Relaxed structures: P-1 Te3SeO8(001) on Cmcm KCuO2(010)

3 cells of Te3SeO8(001) on 4 of KCuO2(010), with [010] along [10-1]; the film is strained by +4.3% and −4.6% in the plane and +0.8% along its normal. The learned potential PET-MAD placed the film on the substrate, for up to three pairs of terminations. DFT then relaxed up to 6 Å on each side of the interface, with the rest of the substrate held and the rest of the film rigid, and the same atoms of each slab alone.

The interface (32 Cu, 32 K, 160 O, 12 Se and 36 Te atoms), relaxed in r2SCAN+rVV10:
272
Lattice="4.301 5.4063 0 -8.6021 10.8126 0 0 0 60.48" pbc="T T F"
K -2.145 6.758 7.9
K 2.156 6.758 7.9
K -6.446 12.165 7.9
K -2.145 12.165 7.9
O 0.006 0.027 8.815
O 0.005 2.677 8.816
O -4.295 5.434 8.815
O 0.006 5.434 8.815
O -4.296 8.083 8.816
O 0.005 8.083 8.816
O -4.295 10.84 8.815
O -4.296 13.489 8.816
Cu 0.002 4.055 9.996
Cu -4.299 9.462 9.996
Cu 0.003 9.462 9.996
Cu -4.299 14.868 9.996
Cu 0.002 1.351 10.068
Cu -4.299 6.758 10.068
Cu 0.002 6.758 10.068
Cu -4.299 12.164 10.068
O -0.002 2.732 11.247
O 0.001 5.377 11.248
O -4.303 8.139 11.247
O -0.002 8.139 11.247
O -4.3 10.783 11.248
O 0.001 10.783 11.248
O -4.303 13.545 11.247
O -4.3 16.189 11.248
K -2.145 4.053 12.334
K 2.156 4.053 12.334
K -6.446 9.459 12.334
K -2.145 9.459 12.334
K 0 1.352 13.499
K -4.301 6.758 13.499
K 0 6.758 13.499
K -4.301 12.164 13.499
O -2.151 5.432 14.589
O 2.151 5.432 14.589
O -2.15 8.084 14.589
O 2.151 8.084 14.589
O -6.452 10.838 14.589
O -2.151 10.838 14.589
O -6.452 13.49 14.589
O -2.151 13.49 14.589
Cu -2.151 4.055 15.783
Cu 2.151 4.055 15.783
Cu -2.151 6.758 15.842
Cu 2.151 6.758 15.842
Cu -6.452 9.461 15.783
Cu -2.151 9.461 15.783
Cu -6.452 12.164 15.842
Cu -2.151 12.164 15.842
O -2.151 2.729 17.036
O 2.151 2.729 17.036
O -2.151 5.381 17.036
O 2.151 5.381 17.036
O -6.452 8.135 17.036
O -2.151 8.135 17.036
O -6.452 10.787 17.036
O -2.151 10.787 17.036
K 0 4.055 18.126
K -4.301 9.461 18.126
K 0 9.461 18.126
K -4.301 14.867 18.126
K -2.151 6.758 19.294
K 2.151 6.758 19.294
K -6.452 12.164 19.294
K -2.151 12.164 19.294
O 0 0.025 20.384
O 0 2.678 20.384
O -4.301 5.432 20.384
O 0 5.432 20.384
O -4.301 8.084 20.384
O 0 8.084 20.384
O -4.301 10.838 20.384
O -4.301 13.49 20.384
Cu 0 1.352 21.637
Cu 0 4.055 21.578
Cu -4.301 6.758 21.637
Cu 0 6.758 21.637
Cu -4.301 9.461 21.578
Cu 0 9.461 21.578
Cu -4.301 12.164 21.637
Cu -4.301 14.867 21.578
O 0 2.729 22.831
O 0 5.381 22.831
O -4.301 8.135 22.831
O 0 8.135 22.831
O -4.301 10.787 22.831
O 0 10.787 22.831
O -4.301 13.541 22.831
O -4.301 16.193 22.831
K -2.151 4.055 23.921
K 2.151 4.055 23.921
K -6.452 9.461 23.921
K -2.151 9.461 23.921
K -0.052 1.359 25.097
K 0.048 6.746 25.09
K -4.209 6.759 25.082
K -4.312 12.166 25.091
O -2.046 10.834 26.137
O -2.142 13.486 26.124
O 2.102 2.69 26.2
O -2.089 5.422 26.235
O 2.126 5.44 26.248
O -2.044 8.06 26.189
O -6.505 10.857 26.15
O 2.146 8.077 26.26
Cu -6.502 9.459 27.307
Cu -1.933 9.462 27.331
Cu -2.093 4.054 27.434
Cu 2.075 4.05 27.411
Cu -6.533 12.162 27.426
Cu -2.05 12.168 27.374
Cu -2.017 6.758 27.469
Cu 2.129 6.752 27.516
O 2.059 2.7 28.636
O -6.404 8.134 28.556
O -1.93 8.168 28.615
O -6.551 10.759 28.575
O -1.92 10.813 28.557
O -2.143 2.735 28.689
O 2.098 5.348 28.686
O -2.014 5.395 28.675
K -4.195 9.614 29.086
K -4.296 14.688 29.467
K 0.09 9.614 29.654
K -0.041 3.908 29.763
O -0.275 0.454 31.531
O -0.202 7.59 31.543
O -4.554 9.344 31.613
Se -1.726 6.813 31.746
Se 2.506 5.127 31.852
Se -6.065 8.58 31.865
O -1.242 5.25 32.367
O -5.611 14.375 32.416
O -1.307 12.424 32.453
O 0.043 2.884 32.946
Te 1.151 8.483 32.917
Te -3.159 10.317 32.934
Te -7.473 12.136 32.887
O 0.054 10.055 32.969
O -4.276 11.853 33.021
O -2.314 7.614 33.105
O 2.018 5.957 33.241
O -6.613 9.411 33.221
Te -0.324 4.484 34.217
Te -4.602 6.247 34.215
Te -4.636 13.493 34.239
O 0.264 7.536 34.315
O -4.008 9.306 34.319
O -8.327 11.153 34.289
O -2.026 3.705 34.483
O -2.012 10.876 34.495
O -6.353 12.742 34.467
O 2.981 4.146 35.593
O -1.335 5.938 35.587
Te 3.131 6.058 35.58
O -5.628 7.723 35.604
Te -1.183 7.849 35.592
Te -5.475 9.63 35.579
O 0.064 3.315 35.853
O 0.064 10.496 35.861
O -4.25 12.334 35.861
O 0.155 0.742 36.943
O 0.155 7.95 36.943
O -4.146 9.752 36.943
Te 1.367 3.417 37.237
Te -2.934 5.219 37.237
O 1.529 5.323 37.227
O -2.772 7.125 37.227
O -7.073 8.928 37.227
Te -2.934 12.427 37.237
O 2.222 7.548 38.32
O -2.079 9.35 38.32
O -6.38 11.152 38.32
O -0.091 3.756 38.499
O -4.392 5.559 38.499
O -4.392 12.767 38.499
Te 0.501 6.825 38.576
Te -3.8 8.627 38.576
Te -8.101 10.429 38.576
O 2.473 3.657 39.629
O -1.828 5.459 39.629
O -1.828 12.667 39.629
O 0.14 1.231 39.789
O 0.139 8.44 39.789
O -4.162 10.242 39.789
Te -0.969 2.785 39.886
Te -0.969 9.993 39.886
Te -5.27 11.795 39.886
O 1.443 6.029 40.425
O -2.858 7.831 40.425
O -7.159 9.633 40.425
Se 1.931 4.463 41.011
Se -2.37 6.265 41.011
Se -2.37 13.473 41.011
O 0.424 3.664 41.294
O -3.877 5.466 41.294
O -3.877 12.675 41.294
O -2.016 3.062 42.756
O -2.016 10.271 42.756
O -6.317 12.073 42.756
Se 0.78 7.666 43.042
Se -3.521 9.468 43.042
Se -7.822 11.271 43.042
O 1.279 6.099 43.623
O -3.022 7.901 43.623
O -7.323 9.703 43.623
O 2.594 3.687 44.249
Te -0.61 3.929 44.153
O -1.707 5.489 44.249
Te -0.61 11.138 44.153
O -1.707 12.698 44.249
Te -4.911 12.94 44.153
O 0.23 1.269 44.42
O 0.23 8.477 44.42
O -4.071 10.279 44.42
O -1.489 2.959 45.541
Te 2.223 5.298 45.467
Te -2.078 7.1 45.467
Te -6.379 8.902 45.467
O -1.489 10.167 45.541
O -5.79 11.969 45.541
O 0.504 4.567 45.72
O -3.797 6.369 45.72
O -3.797 13.578 45.72
O 1.191 6.802 46.819
O -3.11 8.604 46.819
Te 1.362 8.708 46.809
O -7.411 10.406 46.819
Te -2.939 10.51 46.809
Te -7.24 12.312 46.809
O 2.579 4.169 47.097
O -1.722 5.971 47.097
O -6.023 7.774 47.097
O -1.609 3.414 48.176
O -1.609 10.623 48.176
O -5.91 12.425 48.176
O -0.218 0.77 48.477
Te -0.389 6.066 48.472
Te -4.69 7.868 48.472
O -0.218 7.979 48.477
O -4.519 9.781 48.477
Te -4.69 15.077 48.472
O 0.47 3.003 49.56
O 0.47 10.211 49.56
O -3.831 12.013 49.56
Te -1.255 2.24 49.816
O 2.457 4.605 49.757
O -1.844 6.407 49.757
O -6.145 8.21 49.757
Te -1.255 9.448 49.816
Te -5.556 11.25 49.816
O 0.734 6.263 50.891
O -3.568 8.065 50.891
O -3.568 15.274 50.891
Te 1.594 3.6 51.15
O -1.593 3.856 51.061
Te -2.707 5.402 51.15
O -1.593 11.064 51.061
Te -2.707 12.61 51.15
O -5.894 12.866 51.061
O -0.31 1.436 51.625
O -0.31 8.644 51.625
O -4.611 10.446 51.625
Se 0.16 7.093 52.234
Se -4.141 8.895 52.234
Se -8.442 10.697 52.234
O 2.967 4.504 52.538
O -1.334 6.306 52.538
O -5.635 8.108 52.538

The strained slab of P-1 Te3SeO8(001) alone (96 O, 12 Se and 36 Te atoms), relaxed in r2SCAN+rVV10:
144
Lattice="4.301 5.4063 0 -8.6021 10.8126 0 0 0 34.56" pbc="T T F"
O -0.194 0.374 6.787
O -0.194 7.582 6.788
O -4.495 9.385 6.787
Se 2.602 5.011 7.07
Se -1.699 6.813 7.07
Se -6.001 8.615 7.07
O -1.262 5.26 7.695
O -5.563 7.062 7.696
O -5.563 14.271 7.696
Te 1.163 8.504 8.165
Te -3.138 10.306 8.165
Te -7.439 12.108 8.165
O 0.043 2.83 8.259
O 0.043 10.038 8.26
O -4.258 11.84 8.259
O 2.023 5.85 8.405
O -2.278 7.652 8.405
O -6.579 9.454 8.405
Te -0.292 4.446 9.487
Te -4.593 6.248 9.488
Te -4.593 13.456 9.487
O 0.301 7.503 9.551
O -4 9.306 9.551
O -8.301 11.107 9.551
O -2.009 3.688 9.746
O -2.009 10.897 9.745
O -6.31 12.699 9.745
O 2.997 4.116 10.848
O -1.304 5.918 10.848
Te 3.158 6.023 10.838
O -5.605 7.721 10.848
Te -1.143 7.825 10.838
Te -5.444 9.627 10.838
O 0.079 3.284 11.126
O 0.079 10.492 11.126
O -4.222 12.294 11.126
O 0.182 0.72 12.202
O 0.182 7.928 12.202
O -4.119 9.73 12.202
Te 1.394 3.395 12.496
Te -2.907 5.197 12.496
O 1.556 5.302 12.486
O -2.745 7.104 12.486
O -7.046 8.906 12.486
Te -2.907 12.406 12.496
O 2.249 7.526 13.579
O -2.052 9.328 13.579
O -6.353 11.13 13.579
O -0.064 3.735 13.758
O -4.365 5.537 13.758
Te 0.528 6.803 13.835
Te -3.773 8.605 13.835
Te -8.074 10.407 13.835
O -4.365 12.745 13.758
O 2.5 3.635 14.888
O -1.801 5.438 14.888
O -1.801 12.646 14.888
O 0.167 1.21 15.048
O 0.167 8.418 15.048
O -4.134 10.22 15.048
Te -0.942 2.763 15.146
Te -0.942 9.972 15.146
Te -5.243 11.774 15.146
O 1.47 6.007 15.685
O -2.831 7.809 15.685
O -7.132 9.611 15.685
Se 1.958 4.441 16.271
Se -2.343 6.244 16.271
Se -2.343 13.452 16.271
O 0.451 3.643 16.553
O -3.85 5.445 16.553
O -3.85 12.653 16.553
O -1.989 3.041 18.015
O -1.989 10.249 18.015
O -6.29 12.051 18.015
Se 0.807 7.645 18.301
Se -3.494 9.447 18.301
Se -7.795 11.249 18.301
O 1.306 6.077 18.882
O -2.995 7.88 18.882
O -7.296 9.682 18.882
Te -0.583 3.908 19.413
Te -0.583 11.116 19.413
Te -4.884 12.918 19.413
O 2.621 3.666 19.508
O -1.68 5.468 19.508
O -1.68 12.676 19.508
O 0.257 1.247 19.679
O 0.257 8.456 19.679
O -4.044 10.258 19.679
Te 2.25 5.276 20.726
Te -2.051 7.078 20.726
Te -6.352 8.88 20.726
O -1.462 2.937 20.8
O -1.462 10.146 20.8
O -5.763 11.948 20.8
O 0.531 4.546 20.979
O -3.77 6.348 20.979
O -3.77 13.556 20.979
O 1.218 6.78 22.078
O -3.083 8.583 22.078
Te 1.389 8.686 22.068
O -7.384 10.385 22.078
Te -2.912 10.488 22.068
Te -7.213 12.29 22.068
O 2.607 4.148 22.356
O -1.694 5.95 22.356
O -5.996 7.752 22.356
O -1.582 3.393 23.435
O -1.582 10.601 23.435
O -5.883 12.403 23.435
O -0.191 0.749 23.736
Te -0.362 6.045 23.731
Te -4.663 7.847 23.731
O -0.191 7.957 23.736
O -4.492 9.759 23.736
Te -4.663 15.055 23.731
O 0.497 2.981 24.82
O -3.804 4.783 24.82
O -3.804 11.992 24.82
O 2.484 4.584 25.016
O -1.817 6.386 25.016
O -6.118 8.188 25.016
Te -1.228 2.218 25.075
Te -1.228 9.427 25.075
Te -5.529 11.229 25.075
O 0.761 6.242 26.151
O -3.541 8.044 26.151
O -3.541 15.252 26.151
O -1.566 3.834 26.32
O -1.566 11.043 26.32
O -5.867 12.845 26.32
Te 1.621 3.578 26.409
Te -2.68 5.38 26.409
Te -2.68 12.589 26.409
O -0.283 1.414 26.884
O -0.283 8.623 26.884
O -4.584 10.425 26.884
Se 0.187 7.072 27.494
Se -4.114 8.874 27.494
Se -8.415 10.676 27.494
O 2.994 4.483 27.798
O -1.307 6.285 27.798
O -5.608 8.087 27.798
